Relaxed structures: I-42m Ag2BaGeS4(110) on R-3m NaRhO2(10-14)

2 cells of Ag2BaGeS4(110) on 4 of NaRhO2(10-14), with [1-1-1] along [1-210]; the film is strained by +3.5% and −3.3% in the plane and +0.0% along its normal. The learned potential PET-MAD placed the film on the substrate, for up to three pairs of terminations. DFT then relaxed up to 6 Å on each side of the interface, with the rest of the substrate held and the rest of the film rigid, and the same atoms of each slab alone.

The interface (20 Ag, 10 Ba, 10 Ge, 36 Na, 72 O, 36 Rh and 40 S atoms), relaxed in r2SCAN+rVV10:
224
Lattice="-6.2216 0 0 -3.1108 -12.3977 0 0 0 56" pbc="T T F"
O -7.783 -10.717 6.637
O -4.672 -10.717 6.637
Na -6.224 -6.282 6.602
Na -3.113 -6.282 6.602
O -4.672 -4.518 6.637
O -1.561 -4.518 6.637
Na -6.224 -0.083 6.602
Na -3.113 -0.083 6.602
Rh -6.229 -9.421 6.765
Rh -3.118 -9.421 6.765
Rh -6.229 -3.222 6.765
Rh -3.118 -3.222 6.765
O -7.784 -8.034 6.854
O -4.673 -8.034 6.854
O -4.673 -1.835 6.854
O -1.562 -1.835 6.854
O -6.224 -9.195 8.752
O -3.113 -9.195 8.752
O -6.224 -2.996 8.752
O -3.113 -2.996 8.752
Na -7.78 -10.972 8.907
Na -4.669 -10.972 8.907
Rh -7.78 -7.838 8.911
Rh -4.669 -7.838 8.911
Na -4.669 -4.773 8.907
Na -1.558 -4.773 8.907
Rh -4.669 -1.639 8.911
Rh -1.559 -1.639 8.911
O -6.224 -6.493 9.036
O -3.114 -6.493 9.036
O -6.224 -0.294 9.036
O -3.114 -0.294 9.036
O -7.778 -7.637 10.988
O -4.667 -7.637 10.988
O -4.667 -1.438 10.988
O -1.556 -1.438 10.988
Na -6.222 -9.371 11.107
Na -3.111 -9.371 11.107
Rh -6.223 -6.273 11.097
Rh -3.112 -6.273 11.097
Na -6.222 -3.173 11.107
Na -3.111 -3.173 11.107
Rh -6.223 -0.074 11.097
Rh -3.112 -0.074 11.097
O -7.777 -11.107 11.223
O -4.666 -11.107 11.223
O -4.666 -4.909 11.223
O -1.555 -4.909 11.223
O -6.222 -12.264 13.147
O -3.111 -12.264 13.147
O -6.222 -6.065 13.147
O -3.111 -6.065 13.147
Rh -7.777 -10.905 13.283
Rh -4.666 -10.905 13.283
Na -7.777 -7.806 13.283
Na -4.666 -7.806 13.283
Rh -4.666 -4.706 13.283
Rh -1.555 -4.706 13.283
Na -4.666 -1.607 13.283
Na -1.555 -1.607 13.283
O -6.222 -9.546 13.419
O -3.111 -9.546 13.419
O -6.222 -3.347 13.419
O -3.111 -3.347 13.419
O -7.777 -10.703 15.343
O -4.666 -10.703 15.343
O -4.666 -4.504 15.343
O -1.555 -4.504 15.343
Rh -6.222 -9.344 15.478
Rh -3.111 -9.344 15.478
Na -6.222 -6.245 15.478
Na -3.111 -6.245 15.478
Rh -6.222 -3.145 15.478
Rh -3.111 -3.145 15.478
Na -6.222 -0.046 15.478
Na -3.111 -0.046 15.478
O -7.777 -7.985 15.614
O -4.666 -7.985 15.614
O -4.666 -1.786 15.614
O -1.555 -1.786 15.614
O -6.222 -9.142 17.538
O -3.111 -9.142 17.538
O -6.222 -2.943 17.538
O -3.111 -2.943 17.538
Na -7.777 -10.882 17.674
Na -4.666 -10.882 17.674
Rh -7.777 -7.783 17.674
Rh -4.666 -7.783 17.674
Na -4.666 -4.683 17.674
Na -1.555 -4.683 17.674
Rh -4.666 -1.584 17.674
Rh -1.555 -1.584 17.674
O -6.222 -6.424 17.81
O -3.111 -6.424 17.81
O -6.222 -0.225 17.81
O -3.111 -0.225 17.81
O -7.777 -7.577 19.734
O -4.665 -7.579 19.727
O -4.658 -1.383 19.736
O -1.552 -1.382 19.732
Na -6.222 -9.325 19.872
Na -3.1 -9.325 19.863
Rh -6.223 -6.217 19.867
Rh -3.11 -6.218 19.868
Na -6.22 -3.125 19.879
Na -3.109 -3.128 19.871
Rh -6.214 -0.024 19.866
Rh -3.103 -0.023 19.864
O -7.77 -11.066 20.001
O -4.658 -11.064 19.975
O -4.667 -4.862 19.999
O -1.555 -4.862 19.996
O -6.191 -12.208 21.92
O -3.1 -12.213 21.923
O -6.228 -5.997 21.924
O -3.113 -6.017 21.924
Rh -4.643 -10.861 22.047
Na -4.669 -7.75 22.017
Rh -7.75 -10.875 22.081
Na -7.754 -7.742 22.095
Rh -4.678 -4.669 22.076
Rh -1.561 -4.668 22.078
Na -4.676 -1.563 22.086
Na -1.539 -1.561 22.079
O -6.226 -9.503 22.243
O -3.06 -9.527 22.241
O -6.227 -3.299 22.236
O -3.115 -3.335 22.275
O -7.724 -10.725 24.135
O -4.606 -10.723 24.056
O -4.699 -4.526 24.116
O -1.584 -4.537 24.113
Rh -3.073 -9.349 24.232
O -4.591 -8.011 24.221
Rh -6.106 -9.375 24.305
Na -3.11 -6.25 24.305
Rh -6.259 -3.201 24.331
Rh -3.167 -3.158 24.263
Na -6.184 -0.054 24.339
Na -3.137 -0.03 24.279
O -7.737 -8.007 24.399
Na -6.194 -6.258 24.409
O -4.682 -1.841 24.392
O -1.605 -1.82 24.369
S -5.064 -9.315 26.512
Ag -1.86 -1.416 26.491
Ag -7.604 -8.257 26.567
S -6.122 -3.196 26.626
S -3.292 -3.878 28.041
S -8.075 -10.212 28.189
S -6.919 -6.412 28.204
Ge -1.118 -4.222 28.182
Ge -5.838 -10.368 28.288
Ba -3.852 -7.054 28.401
Ba -5.042 -1 28.415
S -1.999 -0.09 28.45
S -5.129 -9.368 30.147
S -6.583 -3.291 30.079
Ag -3.958 -3.872 30.546
Ag -8.704 -10.03 30.622
Ag -6.843 -7.555 30.672
Ag -2.059 -1.458 30.738
S -2.742 -6.263 31.26
S -4.24 -0.093 31.282
Ba -5.777 -10.411 33.081
S -2.689 -9.405 33.081
Ge -3.457 -7.305 33.081
S -5.671 -7.141 33.081
Ba -1.111 -4.212 33.081
S -4.244 -3.206 33.081
Ge -5.012 -1.107 33.081
S -1.005 -0.943 33.081
S -2.734 -6.302 34.917
S -4.289 -0.103 34.917
Ag -2.681 -10.394 35.474
Ag -6.562 -7.29 35.502
Ag -4.236 -4.195 35.474
Ag -1.896 -1.091 35.502
S -5.066 -9.403 36.059
S -6.621 -3.205 36.059
Ge -5.79 -10.405 37.896
S -8.005 -10.241 37.896
Ba -3.444 -7.311 37.897
S -6.577 -6.306 37.896
Ge -1.123 -4.206 37.896
S -3.338 -4.042 37.896
Ba -5 -1.112 37.897
S -1.911 -0.107 37.896
S -5.067 -9.401 39.732
S -6.622 -3.202 39.732
Ag -2.674 -10.39 40.317
Ag -6.569 -7.295 40.29
Ag -4.229 -4.191 40.317
Ag -1.903 -1.096 40.29
S -2.732 -6.304 40.875
S -4.288 -0.105 40.875
Ba -5.777 -10.411 42.712
S -2.689 -9.405 42.711
Ge -3.457 -7.305 42.712
S -5.671 -7.141 42.712
Ba -1.111 -4.212 42.712
S -4.244 -3.206 42.711
Ge -5.012 -1.107 42.712
S -1.005 -0.943 42.712
S -2.727 -6.28 44.529
S -4.282 -0.081 44.529
Ag -6.82 -7.58 45.062
Ag -2.154 -1.381 45.062
Ag -8.658 -10.032 45.163
Ag -3.992 -3.833 45.163
S -5.11 -9.324 45.71
S -6.665 -3.125 45.71
S -5.192 -12.39 47.395
Ba -3.55 -7.23 47.448
S -6.748 -6.191 47.395
Ba -5.106 -1.031 47.448
Ge -5.859 -10.268 47.596
S -8.074 -10.16 47.604
Ge -1.193 -4.069 47.596
S -3.408 -3.961 47.604
Ag -6.479 -7.627 49.251
Ag -1.813 -1.428 49.251
S -4.973 -9.455 49.45
S -6.528 -3.256 49.45

The strained slab of I-42m Ag2BaGeS4(110) alone (20 Ag, 10 Ba, 10 Ge and 40 S atoms), relaxed in r2SCAN+rVV10:
80
Lattice="-6.2216 0 0 -3.1108 -12.3977 0 0 0 38.4" pbc="T T F"
S -4.978 -9.408 7.644
S -6.533 -3.209 7.643
Ag -6.483 -7.58 7.85
Ag -1.816 -1.381 7.85
Ge -5.858 -10.22 9.502
S -8.073 -10.114 9.495
Ge -1.192 -4.021 9.502
S -3.407 -3.916 9.495
S -5.191 -12.342 9.704
Ba -3.552 -7.181 9.654
S -6.747 -6.143 9.704
Ba -5.107 -0.982 9.654
S -5.109 -9.273 11.389
S -6.665 -3.075 11.389
Ag -8.664 -9.984 11.933
Ag -3.998 -3.785 11.933
Ag -6.818 -7.531 12.041
Ag -2.152 -1.332 12.041
S -2.725 -6.237 12.572
S -4.281 -0.038 12.572
Ba -5.775 -10.367 14.388
S -2.687 -9.361 14.387
Ge -3.454 -7.262 14.388
S -5.669 -7.098 14.388
Ba -1.109 -4.168 14.388
S -4.242 -3.163 14.387
Ge -5.01 -1.063 14.388
S -1.003 -0.899 14.388
S -2.732 -6.258 16.224
S -4.287 -0.059 16.224
Ag -2.679 -10.35 16.781
Ag -6.56 -7.247 16.808
Ag -4.234 -4.152 16.781
Ag -1.894 -1.048 16.808
S -5.063 -9.36 17.366
S -6.619 -3.161 17.366
Ge -5.788 -10.361 19.203
S -8.002 -10.197 19.203
Ba -3.442 -7.268 19.203
S -6.575 -6.262 19.203
Ge -1.121 -4.162 19.203
S -3.336 -3.998 19.203
Ba -4.998 -1.069 19.203
S -1.909 -0.063 19.203
S -5.065 -9.357 21.039
S -6.62 -3.159 21.039
Ag -2.672 -10.346 21.624
Ag -6.567 -7.251 21.596
Ag -4.227 -4.147 21.624
Ag -1.901 -1.052 21.596
S -2.73 -6.26 22.181
S -4.286 -0.062 22.181
Ba -5.775 -10.367 24.019
S -2.687 -9.361 24.018
Ge -3.454 -7.262 24.018
S -5.669 -7.098 24.018
Ba -1.109 -4.168 24.019
S -4.242 -3.163 24.018
Ge -5.01 -1.063 24.018
S -1.003 -0.899 24.018
S -2.725 -6.237 25.835
S -4.28 -0.038 25.835
Ag -6.818 -7.536 26.368
Ag -2.151 -1.337 26.368
Ag -8.656 -9.989 26.47
Ag -3.99 -3.79 26.47
S -5.108 -9.28 27.017
S -6.663 -3.081 27.017
S -5.19 -12.347 28.702
S -6.746 -6.148 28.702
Ba -3.548 -7.187 28.755
Ba -5.104 -0.988 28.755
Ge -5.857 -10.224 28.902
S -8.072 -10.117 28.91
Ge -1.191 -4.026 28.902
S -3.406 -3.918 28.91
Ag -6.477 -7.583 30.557
Ag -1.81 -1.384 30.557
S -4.971 -9.411 30.757
S -6.526 -3.212 30.757
